Relaxed crystal structures

NaSc3(H2PO3)6(HPO3)2 (P-1), relaxed in r2SCAN:
{"group": "P-1", "cell": {"a": 7.393, "b": 9.638, "c": 9.579, "alpha": 115.37, "beta": 100.85, "gamma": 101.48}, "sites": [["Na", "1a", 0, 0, 0], ["Sc", "1g", 0, 0.5, 0.5], ["Sc", "2i", 0.4956, 0.7638, 0.2209], ["H", "2i", 0.0318, 0.4435, 0.8795], ["H", "2i", 0.0533, 0.9244, 0.3976], ["H", "2i", 0.1433, 0.2018, 0.3391], ["H", "2i", 0.2387, 0.2881, -0.011], ["H", "2i", 0.2689, 0.7881, 0.9396], ["H", "2i", 0.4773, 0.4068, 0.3123], ["H", "2i", 0.5033, 0.8596, 0.8011], ["P", "2i", 0.2045, 0.4747, 0.8424], ["P", "2i", 0.215, 1.0047, 0.3749], ["P", "2i", 0.2989, 0.4205, 0.2503], ["P", "2i", 0.3192, 0.8775, 0.772], ["O", "2i", 0.1319, 0.0872, 0.2759], ["O", "2i", 0.1541, 0.4582, 0.6741], ["O", "2i", 0.1736, 0.4027, 0.3532], ["O", "2i", 0.1893, 0.7362, 0.6114], ["O", "2i", 0.2017, 0.2674, 0.0747], ["O", "2i", 0.2477, 0.8777, 0.918], ["O", "2i", 0.2875, 0.8795, 0.2636], ["O", "2i", 0.2979, 0.3501, 0.8541], ["O", "2i", 0.3307, 0.6488, 0.9702], ["O", "2i", 0.3328, 0.5715, 0.2355], ["O", "2i", 0.3369, 0.0425, 0.7882], ["O", "2i", 0.3563, 0.1347, 0.5355]]}

Na5P3O10 (C2/c), relaxed in r2SCAN:
{"group": "C2/c", "cell": {"a": 15.918, "b": 5.201, "c": 11.186, "beta": 92.75}, "sites": [["Na", "4c", 0.25, 0.25, 0], ["Na", "8f", 0.038, 0.2395, 0.9603], ["Na", "8f", 0.1586, 0.2334, 0.7084], ["P", "4e", 0, 0.1977, 0.25], ["P", "8f", 0.1468, 0.3034, 0.4015], ["O", "8f", 0.0393, 0.0483, 0.1525], ["O", "8f", 0.0664, 0.399, 0.3071], ["O", "8f", 0.1186, 0.4094, 0.5197], ["O", "8f", 0.1501, 0.0135, 0.3931], ["O", "8f", 0.22, 0.447, 0.3525]]}

Na2O2·8H2O (C2/c), relaxed in r2SCAN:
{"group": "C2/c", "cell": {"a": 14.228, "b": 6.426, "c": 11.215, "beta": 118.53}, "sites": [["Na", "8f", 0.2002, 0.0046, 0.4309], ["O", "8f", 0.0193, 0.4798, 0.6994], ["O", "8f", 0.0401, 0.1623, 0.4164], ["O", "8f", 0.1126, 0.1299, 0.7044], ["O", "8f", 0.1437, 0.3056, 0.0103], ["O", "8f", 0.2136, 0.3408, 0.3469], ["H", "8f", 0.0204, 0.306, 0.3743], ["H", "8f", 0.0681, 0.1772, 0.5139], ["H", "8f", 0.0556, 0.0242, 0.6648], ["H", "8f", 0.0771, 0.2633, 0.7087], ["H", "8f", 0.0806, 0.3718, 0.9316], ["H", "8f", 0.117, 0.2603, 0.0704], ["H", "8f", 0.1449, 0.4117, 0.288], ["H", "8f", 0.2377, 0.134, 0.6897]]}

Na5P3O10·6H2O (P-1), relaxed in r2SCAN:
{"group": "P-1", "cell": {"a": 7.502, "b": 9.742, "c": 10.266, "alpha": 90.88, "beta": 94.44, "gamma": 92.52}, "sites": [["Na", "2i", 0.0485, 0.0891, 0.3643], ["Na", "2i", 0.0888, 0.4346, 0.3797], ["Na", "2i", 0.2309, 0.741, 0.8429], ["Na", "2i", 0.4153, 0.4401, 0.6405], ["Na", "2i", 0.4247, 0.0495, 0.647], ["H", "2i", 0.0619, 0.491, 0.8835], ["H", "2i", 0.0897, 0.989, 0.9024], ["H", "2i", 0.0837, 0.1019, 0.0864], ["H", "2i", 0.0935, 0.4161, 0.0893], ["H", "2i", 0.1722, 0.7477, 0.124], ["H", "2i", 0.3327, 0.2641, 0.2493], ["H", "2i", 0.3778, 0.738, 0.1244], ["H", "2i", 0.3916, 0.9951, 0.8985], ["H", "2i", 0.3868, 0.2212, 0.3901], ["H", "2i", 0.3845, 0.5058, 0.8919], ["H", "2i", 0.4404, 0.0903, 0.0986], ["H", "2i", 0.4344, 0.4144, 0.0975], ["P", "2i", 0.0465, 0.233, 0.6463], ["P", "2i", 0.2588, 0.2462, 0.8907], ["P", "2i", 0.2834, 0.7366, 0.5062], ["O", "2i", 0.0159, 0.9146, 0.8588], ["O", "2i", 0.0082, 0.4356, 0.1538], ["O", "2i", 0.0652, 0.2292, 0.8034], ["O", "2i", 0.1055, 0.3724, 0.6027], ["O", "2i", 0.13, 0.1095, 0.5913], ["O", "2i", 0.1599, 0.744, 0.6158], ["O", "2i", 0.1656, 0.7912, 0.3736], ["O", "2i", 0.2487, 0.3803, 0.968], ["O", "2i", 0.258, 0.1204, 0.9777], ["O", "2i", 0.2668, 0.7317, 0.068], ["O", "2i", 0.2834, 0.2506, 0.3322], ["O", "2i", 0.3336, 0.593, 0.4708], ["O", "2i", 0.4003, 0.2485, 0.7941], ["O", "2i", 0.4412, 0.8409, 0.5197], ["O", "2i", 0.4524, 0.9298, 0.8459], ["O", "2i", 0.4574, 0.5708, 0.8438]]}

Na2HPO3·5H2O (Pmn21), relaxed in r2SCAN:
{"group": "Pmn2_1", "cell": {"a": 7.111, "b": 6.416, "c": 9.09}, "sites": [["Na", "2a", 0, 0.0065, 0], ["Na", "2a", 0, 0.9638, 0.4234], ["H", "2a", 0, 0.3985, 0.5002], ["H", "4b", 0.1105, 0.684, 0.1941], ["H", "4b", 0.166, 0.9468, 0.7569], ["H", "4b", 0.2164, 0.3458, 0.8981], ["H", "4b", 0.2071, 0.7157, 0.7957], ["H", "4b", 0.2522, 0.3653, 0.0664], ["P", "2a", 0, 0.3532, 0.6521], ["O", "2a", 0, 0.117, 0.6661], ["O", "2a", 0, 0.7755, 0.1922], ["O", "4b", 0.1786, 0.4554, 0.7143], ["O", "4b", 0.2289, 0.858, 0.8295], ["O", "4b", 0.2368, 0.2638, 0.9874]]}
